Relaxed structures: amorphous SiO2/HfO2 with an oxide layer of 50% Ce and 50% Yb

Each slab has the added oxide between SiO2 below and HfO2 above. Learned potentials melted, quenched and relaxed it. DFT then relaxed only its middle, for up to 12 steps.

A slab (Ce4Hf24O110Si24Yb4), relaxed in r2SCAN:
166
Lattice="10.5 0 0 0 10.5 0 0 0 30" pbc="T T F"
O 0.493 5.216 5.457
O 2.573 7.153 5.645
O 10.473 7.84 5.9
O 10.097 2.412 6.061
Si 1.056 6.641 6.083
O 5.292 7.533 6.165
O 3.752 9.564 6.197
O 7.954 8.522 6.311
Si 0.107 3.94 6.449
O 7.368 5.939 6.525
Si 3.743 7.962 6.497
O 5.491 1.182 6.664
Si 6.806 7.455 6.781
O 10.063 10.273 6.788
O 2.925 1.389 6.936
Si 9.496 8.738 6.853
Si 4.159 0.345 7.09
O 8.011 1.134 7.197
Si 9.605 1.288 7.169
O 1.523 3.655 7.154
O 6.892 3.44 7.318
O 9.396 4.462 7.387
Si 6.64 1.864 7.595
Si 7.82 4.749 7.551
O 1.114 6.364 7.675
Si 2.595 2.684 7.827
O 3.906 3.559 8.146
O 3.295 7.754 8.062
O 6.683 7.696 8.393
O 9.544 8.254 8.414
O 5.128 5.672 8.614
O 4.412 10.347 8.626
O 10.08 1.79 8.663
Si 2.109 6.927 8.807
O 7.615 5.301 9.069
O 6.284 1.548 9.16
O 2.072 2.208 9.263
Si 4.027 4.717 9.267
Si 6.416 6.373 9.277
O 2.714 5.616 9.539
O 0.74 10.26 9.63
Si 0.718 1.385 9.726
Si 10.479 8.797 9.706
O 1.249 7.789 9.847
Si 5.301 0.438 9.857
O 4.459 4.192 10.738
O 6.049 9.767 10.7
O 4.38 1.24 10.896
O 6.45 6.387 10.867
O 9.544 8.783 10.994
O 0.238 1.89 11.184
Ce 7.138 4.352 11.541
O 8.06 2.388 11.601
O 9.469 4.4 11.637
Si 9.611 2.78 11.993
Si 6.172 9.482 12.32
Si 4.087 4.297 12.37
Si 4.457 1.413 12.52
Si 9.224 8.691 12.598
O 4.979 2.96 12.801
O 5.345 8.177 12.763
O 7.686 9.243 12.797
O 2.626 4.536 12.907
O 5.094 5.489 12.856
O 2.957 1.341 13.033
O 5.526 0.306 13.051
O 9.466 7.191 13.121
O 10.032 9.836 13.444
O 10.04 2.78 13.554
O 7.594 4.646 13.623
Yb 9.769 5.179 13.677
Si 5.126 6.911 13.738
Ce 1.241 0.686 14.076
O 3.772 7.052 14.524
O 6.369 6.649 14.764
O 2.794 9.699 14.783
Yb 2.507 5.441 14.884
Si 7.175 5.287 15.115
O 1.231 7.248 15.39
O 0.506 4.819 15.548
O 8.701 5.563 15.575
Si 1.902 8.709 15.732
O 0.99 1.746 15.85
Ce 8.75 9.879 15.796
O 0.542 9.623 15.926
O 3.617 4.19 15.955
O 4.861 1.419 16.061
O 6.796 9.396 16.082
O 6.53 4.271 16.171
Yb 4.718 9.954 16.514
O 8.479 1.463 16.616
Ce 10.077 3.035 16.681
Hf 10.23 6.514 16.695
Hf 4.904 3.144 16.841
O 8.919 7.949 16.758
O 2.927 8.446 16.966
O 9.306 5.529 18.216
O 0.875 6.89 18.32
O 8.919 10.065 18.324
O 0.864 2.641 18.447
O 3.746 10.333 18.435
O 6.324 2.974 18.534
Yb 7.56 8.348 18.506
O 6.283 10.178 18.481
O 3.742 2.799 18.552
O 8.81 3.035 18.617
O 6.561 6.41 18.628
Hf 7.769 1.198 18.695
O 1.239 9.973 18.828
Hf 2.44 8.097 18.928
Hf 2.346 1.24 19.035
Hf 7.561 4.68 19.01
O 3.572 6.381 18.974
O 9.103 8.042 19.959
Hf 10.165 9.826 20.033
Hf 5.009 2.78 20.136
Hf 10.276 6.334 20.062
Hf 5.103 6.675 20.092
Hf 4.983 10.054 20.089
O 9.075 1.14 20.245
Hf 10.245 2.981 20.153
O 3.848 8.421 20.337
O 3.751 1.211 20.549
O 6.348 1.278 20.5
O 0.932 4.67 20.542
O 5.939 4.687 20.484
O 8.8 4.767 20.531
O 6.333 8.336 20.47
O 1.075 1.346 20.618
O 1.07 8.078 20.578
O 5.128 2.969 22.212
O 10.379 2.964 22.201
O 5.127 6.465 22.212
O 10.376 6.463 22.202
O 5.128 9.966 22.209
O 10.378 9.963 22.205
O 2.409 2.961 22.406
O 7.658 2.962 22.397
O 2.408 6.464 22.407
O 7.654 6.46 22.404
O 2.408 9.962 22.409
O 7.657 9.962 22.396
Hf 1.295 1.212 22.691
Hf 6.543 1.211 22.687
Hf 1.295 4.712 22.687
Hf 6.54 4.71 22.695
Hf 1.294 8.211 22.69
Hf 6.543 8.212 22.689
Hf 3.88 2.962 23.798
Hf 9.131 2.959 23.787
Hf 3.88 6.462 23.799
Hf 9.131 6.458 23.788
Hf 3.882 9.962 23.797
Hf 9.128 9.96 23.788
O 2.735 1.212 24.223
O 5.178 1.215 24.164
O 7.984 1.209 24.21
O 10.426 1.214 24.162
O 2.734 4.713 24.218
O 5.177 4.713 24.173
O 7.985 4.708 24.216
O 10.426 4.709 24.159
O 2.736 8.213 24.222
O 5.179 8.214 24.168
O 7.986 8.213 24.211
O 10.427 8.208 24.162

A slab (Ce4Hf24O110Si24Yb4), relaxed in r2SCAN:
166
Lattice="10.5 0 0 0 10.5 0 0 0 29" pbc="T T F"
O 1.396 0.926 5.047
O 4.021 1.155 5.089
O 2.792 8.955 5.094
O 6.609 2.054 5.242
O 0.823 3.657 5.352
Si 2.76 0.124 5.507
O 9.337 1.757 5.494
O 4.261 6.503 5.544
O 4.731 3.863 5.617
Si 0.438 2.083 5.737
Si 5.057 2.26 5.775
O 1.676 6.366 5.941
Si 2.963 7.455 5.925
Si 7.914 2.068 6.247
O 9.622 5.495 6.154
Si 0.707 5.04 6.291
Si 5.08 5.308 6.342
O 6.716 5.609 6.355
Si 8.201 5.135 6.924
O 8.079 3.522 6.952
O 2.84 0.066 7.126
O 0.707 1.94 7.319
O 7.493 1.018 7.438
O 5.08 1.998 7.388
O 3.342 8.028 7.402
O 5.368 9.921 7.701
O 1.086 4.467 7.803
O 4.499 5.243 7.871
Si 3.788 9.513 7.895
Si 6.01 0.874 8.117
O 8.447 5.785 8.381
Si 0.792 3.009 8.522
O 9.981 2.543 9.343
Si 4.864 5.094 9.443
O 3.367 9.357 9.455
Si 7.644 6.545 9.566
O 6.143 1.112 9.708
O 1.952 3.197 9.664
O 6.011 6.237 9.702
O 7.59 8.147 9.69
O 5.452 3.691 9.9
O 3.512 5.338 10.325
Si 9.667 1.808 10.747
O 2.856 0.914 10.837
Si 2.283 4.37 10.794
O 9.345 0.251 10.903
Si 3.486 9.92 10.944
O 8.268 6.069 10.984
Hf 6.355 2.498 11.174
O 8.351 2.668 11.184
O 1.062 5.309 11.223
O 4.96 9.72 11.495
Ce 6.483 8.244 11.575
O 0.486 2.061 11.688
Si 2.074 1.833 11.906
O 2.771 3.309 12.03
O 9.96 8.503 12.087
O 2.56 9.139 12.106
Si 9.245 9.892 12.335
Ce 8.984 4.69 12.424
Yb 1.075 7.21 12.405
O 6.595 4.263 12.482
O 7.626 9.696 12.657
O 5.996 1.589 12.877
O 5.787 6.75 12.919
O 2.393 0.974 13.314
O 10.251 5.883 13.497
O 9.589 0.342 13.615
Si 6.236 5.363 13.654
Si 2.461 9.797 13.66
O 8.742 2.885 13.797
O 2.19 6.544 14.001
O 0.88 3.372 14.235
O 7.72 5.644 14.337
O 1.149 9.17 14.254
Ce 7.343 1.024 14.397
O 3.721 9.54 14.621
O 5.267 4.883 14.847
Si 9.947 2.953 14.857
Yb 2.811 2.524 14.956
Hf 1.023 5.552 15.122
Yb 10.443 10.207 15.657
O 9.739 4.295 15.778
O 8.296 9.906 15.792
O 4.492 1.918 15.921
O 2.658 4.52 15.941
O 1.718 1.14 16.045
O 9.731 1.84 16.005
O 10.3 6.843 16.046
O 5.8 9.521 16.035
Si 4.236 9.016 16.098
O 7.032 2.14 16.208
Hf 8.529 6.014 16.19
O 4.156 7.396 16.288
Hf 4.292 5.421 16.518
O 7.425 7.555 16.655
Si 7.231 9.148 16.742
Si 5.618 2.168 17.026
O 3.511 9.809 17.337
O 8.004 4.691 17.619
Hf 9.588 3.24 17.703
O 5.306 3.672 17.722
O 0.41 9.911 17.744
Hf 1.736 0.913 18.015
O 0.192 4.846 18.136
O 5.698 1.009 18.193
O 7.37 9.617 18.289
O 3.67 5.356 18.419
O 0.455 2.179 18.587
O 3.346 1.826 18.923
O 8.201 2.545 19.008
O 6.789 6.353 19.026
Hf 4.151 10.2 19.237
O 4.55 8.214 19.401
Hf 7.156 4.389 19.491
O 9.477 7.437 19.547
Hf 4.089 3.548 19.605
Hf 7.19 0.988 19.746
O 1.653 7.37 19.664
Yb 0.249 9.135 19.681
Hf 0.261 5.822 19.791
Hf 3.5 6.647 19.919
Ce 7.351 8.001 19.904
O 2.213 10.178 19.92
O 5.886 2.716 20.11
O 2.173 4.882 20.387
O 8.945 4.884 20.358
O 5.255 5.087 20.397
O 8.799 10.141 20.359
O 5.753 10.201 20.429
O 0.264 1.094 21.983
O 3.773 1.094 21.985
O 7.263 1.095 21.986
O 0.268 6.345 21.983
O 3.771 6.343 21.984
O 7.265 6.345 21.984
O 0.268 3.814 22.172
O 3.77 3.813 22.174
O 7.272 3.815 22.176
O 0.264 9.066 22.187
O 3.767 9.065 22.184
O 7.262 9.064 22.185
Hf 2.019 4.928 22.461
Hf 5.52 4.931 22.461
Hf 9.019 4.929 22.463
Hf 2.015 10.176 22.468
Hf 5.515 10.181 22.473
Hf 9.012 10.178 22.47
Hf 0.266 2.342 23.567
Hf 3.768 2.342 23.568
Hf 7.268 2.343 23.57
Hf 0.264 7.588 23.573
Hf 3.766 7.589 23.573
Hf 7.262 7.589 23.574
O 2.016 1.042 23.94
O 5.516 1.046 23.949
O 9.013 1.043 23.942
O 2.015 6.289 23.939
O 5.517 6.291 23.943
O 9.016 6.291 23.941
O 2.017 3.484 23.986
O 5.518 3.489 23.988
O 9.02 3.487 23.992
O 2.015 8.732 23.995
O 5.513 8.736 24.002
O 9.011 8.733 23.997

A slab (Ce4Hf24O110Si24Yb4), relaxed in r2SCAN:
166
Lattice="10.5 0 0 0 10.5 0 0 0 29" pbc="T T F"
O 1.267 0.123 5.089
O 0.49 7.967 5.194
O 6.557 0.323 5.283
O 2.345 2.781 5.261
O 9.202 10.196 5.33
O 3.813 0.568 5.401
O 9.549 5.747 5.582
Si 2.338 1.19 5.718
O 1.743 5.409 5.746
O 5.148 8.707 5.69
Si 0.176 9.542 5.661
O 7.135 4.186 5.907
Si 5.132 10.328 5.946
O 4.388 4.452 5.974
Si 0.481 6.482 5.979
O 7.004 6.656 6.003
Si 2.765 4.144 6.116
Si 7.849 10.387 6.214
Si 8.097 5.47 6.283
Si 6.256 7.944 6.621
Si 5.749 4.013 6.798
O 7.51 8.94 6.885
O 1.971 1.234 7.302
O 0.181 9.492 7.275
O 5.652 2.505 7.352
O 7.8 0.941 7.476
O 5.297 0.058 7.572
O 0.517 6.892 7.553
O 2.685 3.723 7.686
O 8.501 5.274 7.858
O 5.387 7.601 7.952
Si 6.307 1.23 8.123
O 5.978 4.854 8.188
Si 0.326 8.301 8.344
Si 2.272 2.344 8.432
Si 7.351 5.21 9.005
O 0.895 2.73 9.227
O 1.636 8.666 9.29
O 3.491 1.938 9.42
O 9.622 8.174 9.441
Si 5.711 7.512 9.56
O 6.457 1.087 9.722
O 7.096 6.669 9.666
O 6.065 8.999 10.129
O 7.721 4.2 10.196
O 1.272 0.584 10.326
O 4.125 4.294 10.375
O 4.592 6.831 10.545
Si 1.705 9.573 10.638
Si 6.859 10.294 10.635
Si 0.806 2.099 10.731
O 8.511 10.15 10.697
Si 3.622 2.821 10.772
Si 9.398 8.783 10.927
O 2.092 2.919 11.442
Si 4.541 5.444 11.459
O 0.377 9.09 11.59
O 10.043 2.119 11.654
O 2.912 9.542 11.67
Si 7.43 4.381 11.812
O 4.476 2.157 11.939
O 6.042 5.205 11.987
O 8.629 7.971 12.066
O 6.592 0.107 12.198
O 8.503 5.431 12.436
O 7.414 2.989 12.539
Yb 8.475 1.287 12.806
O 3.621 5.175 12.779
Ce 4.503 0.253 13.115
Si 8.529 6.832 13.232
O 2.497 1.11 13.419
Yb 1.444 9.842 13.66
Ce 2.921 3.256 13.814
O 9.995 6.728 14.037
O 10.035 0.303 14.127
O 3.491 9.136 14.189
O 7.403 7.235 14.304
O 4.712 2.125 14.584
O 1.143 4.58 14.612
O 7.697 1.303 14.911
Si 10.269 5.378 14.894
O 9.016 4.339 14.966
O 5.581 10.247 15.541
O 1.51 2.193 15.703
O 1.87 10.136 15.766
O 6.54 3.846 15.923
O 3.401 4.283 15.882
Ce 5.268 5.511 15.948
Yb 6.963 8.594 15.945
Hf 6.098 1.833 15.986
Ce 9.55 0.951 16.106
O 4.942 7.62 16.062
Hf 3.808 9.34 16.172
O 10.424 5.596 16.534
Hf 1.513 4.084 16.708
Si 2.018 1.025 16.756
O 8.673 9.667 16.822
Hf 8.546 4.353 16.896
O 3.616 0.779 17.089
O 7.261 6.067 17.129
O 7.925 2.362 17.314
O 10.268 3.181 17.526
O 0.756 0.461 17.727
O 3.011 8.762 17.988
O 6.431 9.007 17.966
O 5.638 1.982 18.107
O 2.179 2.449 18.053
O 5.05 5.265 18.166
O 1.972 5.455 18.162
O 8.937 5.342 18.813
O 10.292 8.085 18.876
Yb 8.439 9.275 18.973
Hf 3.897 1.927 19.067
Hf 6.806 5.829 19.115
O 9.191 1.091 19.247
Hf 7.351 2.009 19.234
Hf 1.487 9.074 19.17
Hf 0.451 2.049 19.306
Hf 0.283 5.821 19.371
Hf 3.532 5.632 19.483
Hf 5.28 9.085 19.552
O 4.727 7.202 19.721
O 4.161 0.162 19.807
O 3.753 3.733 19.925
O 7.087 3.89 19.875
O 0.89 3.952 19.942
O 7.329 7.57 19.944
O 6.93 0.151 19.951
O 1.603 0.461 19.985
O 1.9 7.18 19.994
O 0.445 2.116 21.563
O 5.691 2.122 21.568
O 0.436 5.62 21.567
O 5.689 5.616 21.553
O 0.438 9.111 21.569
O 5.691 9.112 21.561
O 2.969 2.115 21.762
O 8.218 2.119 21.756
O 2.962 5.616 21.755
O 8.216 5.619 21.765
O 2.966 9.114 21.756
O 8.217 9.12 21.769
Hf 1.854 0.365 22.048
Hf 1.853 3.865 22.046
Hf 7.102 3.869 22.047
Hf 7.104 7.368 22.047
Hf 7.105 0.369 22.052
Hf 1.848 7.366 22.05
Hf 9.688 2.118 23.145
Hf 4.439 5.615 23.138
Hf 4.437 9.113 23.144
Hf 4.437 2.116 23.151
Hf 9.687 5.617 23.154
Hf 9.689 9.117 23.155
O 0.482 0.367 23.518
O 5.731 0.365 23.519
O 0.482 3.869 23.518
O 5.731 3.872 23.519
O 0.481 7.368 23.528
O 5.73 7.362 23.514
O 3.291 0.364 23.575
O 8.542 0.374 23.58
O 3.291 3.867 23.572
O 8.54 3.866 23.575
O 3.29 7.365 23.571
O 8.539 7.368 23.581

A slab (Ce4Hf24O110Si24Yb4), relaxed in r2SCAN:
166
Lattice="10.5 0 0 0 10.5 0 0 0 29" pbc="T T F"
O 7.506 3.908 5.02
O 5.923 6.235 5.21
O 10.264 2.8 5.297
Si 8.931 3.667 5.806
Si 6.281 4.722 5.781
O 3.517 6.931 5.839
O 1.143 0.468 5.928
O 2.437 2.69 5.934
O 4.933 3.802 5.853
O 5.306 8.948 5.852
O 4.754 1.205 6.145
O 9.44 5.187 6.116
Si 5.055 7.336 6.075
Si 0.943 2.064 6.213
O 1.452 8.335 6.334
Si 3.985 2.627 6.482
O 1.377 5.684 6.659
Si 2.263 7.018 6.842
Si 4.836 10.209 6.81
Si 1.723 9.815 6.912
O 8.547 2.899 7.189
O 3.308 9.922 7.238
O 6.855 5.044 7.27
Si 10.419 5.594 7.337
O 5.298 7.05 7.663
O 0.447 2.175 7.782
O 3.798 2.827 8.087
O 10.167 6.987 8.114
O 5.816 10.239 8.116
Si 6.586 6.3 8.255
O 7.691 7.498 8.32
O 1.031 9.946 8.334
Si 9.658 3 8.367
O 2.628 7.058 8.422
O 10.247 4.505 8.52
Si 9.062 7.513 9.157
O 9.572 8.954 9.636
Si 5.861 0.085 9.684
Si 4.066 2.504 9.667
O 5.435 1.645 9.803
O 9.107 2.533 9.758
O 6.47 5.8 9.796
Si 0.593 9.501 9.809
Si 2.388 7.016 10.008
O 7.348 10.321 10.183
O 2.909 1.587 10.438
O 1.597 8.384 10.407
O 1.503 5.738 10.512
O 8.898 6.567 10.451
O 4.205 3.858 10.559
O 4.919 9.638 10.622
O 3.742 7.037 10.919
O 0.399 0.093 10.994
Ce 8.739 1.047 11.122
Si 7.511 5.944 11.059
O 7.787 4.622 11.843
O 6.939 7.204 12.027
Si 2.917 1.309 12.066
Si 1.348 5.34 12.084
Si 4.093 3.885 12.209
Ce 4.473 8.464 12.252
O 7.186 1.757 12.408
O 2.999 10.229 12.54
O 4.098 2.279 12.637
O 0.146 4.43 12.649
O 2.629 4.478 12.6
O 1.564 1.763 12.858
O 1.412 6.788 12.867
O 8.697 9.301 12.855
O 5.195 4.643 13.047
Si 7.61 8.121 13.222
O 9.53 1.208 13.348
Yb 6.967 3.646 13.438
Ce 0.575 10.215 13.355
O 6.268 9.074 13.563
Yb 7.463 0.41 13.967
Ce 0.56 3.204 14.384
Si 1.578 6.988 14.486
O 8.148 7.306 14.477
O 0.649 8.325 14.791
O 8.521 4.218 14.867
O 3.131 6.977 14.888
O 6.256 1.915 14.965
O 0.685 0.732 15.278
O 0.804 5.806 15.329
O 2.271 3.263 15.616
O 8.299 0.852 15.949
Yb 9.559 7.12 15.949
Si 6.942 1.71 16.418
Si 8.573 4.087 16.469
Yb 3.076 5.473 16.548
O 9.972 3.259 16.711
Hf 10.131 0.205 16.874
O 7.302 3.206 16.976
Hf 3.176 2.075 17.076
O 4.386 3.715 17.145
O 9.196 8.936 17.124
O 3.566 0.147 17.202
O 8.675 5.549 17.259
O 6.091 0.93 17.512
O 2.213 7.203 17.701
O 1.345 1.894 17.975
O 1.712 4.734 18.1
O 1.135 9.851 18.074
O 4.814 5.965 18.186
Hf 3.038 8.97 18.262
O 9.023 0.742 18.453
Hf 0.204 3.517 18.619
O 5.054 8.959 18.754
O 3.875 2.165 19.043
O 8.698 3.718 19.069
Hf 4.985 3.946 19.072
O 9.906 7.346 19.232
Hf 8.753 9.015 19.158
Hf 5.234 0.55 19.271
O 7.342 7.544 19.393
Hf 8.553 5.814 19.47
Hf 1.819 6.198 19.509
Hf 1.275 0.684 19.654
O 6.354 2.392 19.701
Hf 5.278 7.107 19.678
Hf 8.285 1.894 19.898
O 3.254 7.591 19.944
O 6.596 5.123 20.014
O 3.142 10.289 19.967
O 7.09 10.31 20.05
O 10.463 2.2 20.119
O 3.397 4.832 20.094
O 0.019 5.055 20.053
O 10.28 9.934 20.205
O 1.584 0.91 21.714
O 5.085 0.914 21.714
O 8.585 0.909 21.715
O 1.583 6.158 21.698
O 5.08 6.162 21.697
O 8.587 6.158 21.701
O 1.584 3.628 21.898
O 5.085 3.633 21.901
O 8.588 3.628 21.896
O 1.583 8.883 21.905
O 5.085 8.886 21.908
O 8.583 8.883 21.905
Hf 3.334 4.744 22.179
Hf 6.837 4.744 22.177
Hf 10.336 4.745 22.18
Hf 3.334 9.997 22.196
Hf 6.835 9.998 22.198
Hf 10.334 9.997 22.196
Hf 1.585 2.16 23.296
Hf 5.086 2.162 23.295
Hf 8.586 2.162 23.295
Hf 1.583 7.404 23.287
Hf 5.083 7.404 23.287
Hf 8.584 7.406 23.288
O 3.335 0.863 23.671
O 6.835 0.865 23.673
O 10.337 0.863 23.672
O 3.333 3.305 23.712
O 6.838 3.307 23.71
O 10.334 3.307 23.714
O 3.332 6.107 23.655
O 6.832 6.11 23.651
O 10.337 6.108 23.656
O 3.332 8.549 23.716
O 6.835 8.55 23.72
O 10.332 8.55 23.718

A slab (Ce4Hf24O110Si24Yb4), relaxed in r2SCAN:
166
Lattice="10.5 0 0 0 10.5 0 0 0 29" pbc="T T F"
O 0.204 5.249 5.136
O 2.096 7.242 5.27
O 9.776 2.42 5.391
O 7.091 1.838 5.537
O 10 7.893 5.492
O 7.37 8.236 5.475
O 4.869 7.239 5.605
O 8.949 10.359 5.6
Si 0.604 6.722 5.757
Si 8.625 1.405 6.023
Si 10.411 3.842 5.973
O 4.255 3.054 6.141
Si 3.409 7.758 6.114
Si 8.78 8.806 6.073
O 3.461 9.398 6.139
Si 6.324 7.329 6.327
Si 5.748 2.313 6.424
O 7.015 5.874 6.516
O 1.421 3.504 6.556
O 5.224 0.851 6.945
O 9.135 4.276 6.886
O 2.651 1.291 7.132
Si 2.862 2.906 7.063
Si 3.783 0.12 7.17
O 6.499 3.457 7.296
Si 7.624 4.631 7.34
O 0.657 6.54 7.374
O 3.221 7.095 7.592
O 8.755 1.414 7.666
O 8.639 8.682 7.722
O 6.136 8.044 7.791
Si 1.826 6.92 8.416
O 3.176 3.6 8.521
O 3.758 9.966 8.631
Si 7.291 8.768 8.681
O 7.843 4.937 8.904
O 1.505 8.421 8.897
O 7.026 10.352 8.929
Si 8.463 0.774 9.131
O 0.559 3.782 9.305
Si 2.068 4.233 9.566
O 2.091 5.854 9.569
Si 2.719 9.217 9.621
O 9.83 0.075 9.78
O 7.437 8.147 10.124
O 8.21 1.932 10.233
Si 6.99 4.665 10.312
O 6.043 3.329 10.464
O 3.575 8.178 10.496
O 1.882 10.154 10.613
O 5.989 5.886 10.699
Yb 9.784 3.301 10.823
Si 0.423 0.178 11.019
O 2.513 3.79 11.067
O 0.935 1.766 11.234
O 8.156 4.536 11.447
Ce 6.067 1.534 11.573
O 3.844 1.557 11.578
Si 7.658 8.541 11.695
Si 2.458 2.343 11.787
O 7.497 10.162 11.932
O 9.026 7.73 11.979
Si 3.217 7.923 12.07
Si 5.667 6.402 12.197
O 1.669 7.741 12.419
O 10.348 10.199 12.441
O 4.093 6.613 12.494
O 6.346 7.891 12.463
O 3.873 9.266 12.736
O 10.078 3.509 13.018
O 7.251 2.102 13.319
O 2.131 2.568 13.36
O 6.378 5.564 13.357
Ce 10.348 7.878 13.629
Yb 8.06 4.377 13.675
Yb 8.725 0.359 13.765
Si 0.718 3.002 14.058
O 8.236 8.831 14.194
Si 3.975 9.86 14.23
O 4.979 0.643 14.258
O 9.271 5.963 14.584
O 2.456 10.146 14.72
O 0.089 1.668 14.778
Yb 6.533 7.718 14.913
O 1.152 4.119 15.167
O 1.261 7.009 15.187
O 4.571 8.651 15.17
Hf 6.121 1.767 15.494
O 6.945 3.67 15.52
O 7.788 0.678 15.717
O 10.123 9.591 15.682
O 4.493 3.56 15.939
O 5.732 6.095 15.918
Hf 1.133 0.347 15.992
Si 5.779 4.563 16.303
Hf 10.382 5.689 16.273
Ce 2.836 7.682 16.543
Hf 2.592 3.701 16.759
O 7.058 8.577 16.937
O 2.183 1.763 17.064
O 3.154 5.673 17.126
Hf 8.634 9.888 17.081
O 8.626 5.231 17.222
O 5.702 1.35 17.294
O 2.224 9.612 17.339
O 0.714 4.304 17.505
O 0.59 7.133 17.553
O 10.455 0.52 17.882
O 5.978 4.478 17.941
O 4.729 7.38 18.484
O 8.027 0.615 18.603
O 2.952 3.838 18.798
Hf 6.679 7.932 18.827
O 8.839 8.471 18.756
Hf 2.186 0.509 18.863
Hf 7.906 4.579 18.923
O 4.011 0.57 19.207
Hf 5.957 0.975 19.212
O 9.343 3.141 19.246
Ce 4.216 5.459 19.253
Hf 0.686 4.282 19.443
Hf 0.001 7.576 19.382
Hf 9.659 1.247 19.553
O 9.595 5.742 19.56
O 1.165 2.22 19.823
O 6.808 6.118 19.799
O 6.729 2.673 19.903
O 1.644 6.058 19.901
O 1.183 9.496 19.869
O 6.437 9.55 19.858
O 0.066 0.795 21.515
O 5.314 0.794 21.516
O 0.065 4.294 21.513
O 5.314 4.295 21.518
O 0.064 7.8 21.514
O 5.315 7.793 21.514
O 2.593 0.799 21.71
O 7.843 0.792 21.715
O 2.593 4.298 21.712
O 7.841 4.291 21.712
O 2.592 7.8 21.707
O 7.842 7.796 21.713
Hf 1.479 2.548 21.998
Hf 6.727 2.542 22.001
Hf 1.479 6.049 21.995
Hf 6.728 6.043 22
Hf 1.476 9.549 21.996
Hf 6.728 9.544 22.001
Hf 4.062 0.795 23.101
Hf 9.316 0.793 23.103
Hf 4.064 4.296 23.103
Hf 9.315 4.293 23.099
Hf 4.062 7.797 23.098
Hf 9.315 7.796 23.101
O 0.11 2.547 23.471
O 2.917 2.548 23.527
O 5.359 2.544 23.475
O 8.168 2.545 23.528
O 0.111 6.048 23.468
O 2.918 6.049 23.522
O 5.361 6.048 23.474
O 8.17 6.043 23.523
O 0.106 9.549 23.471
O 2.912 9.548 23.526
O 5.353 9.544 23.469
O 8.164 9.545 23.534
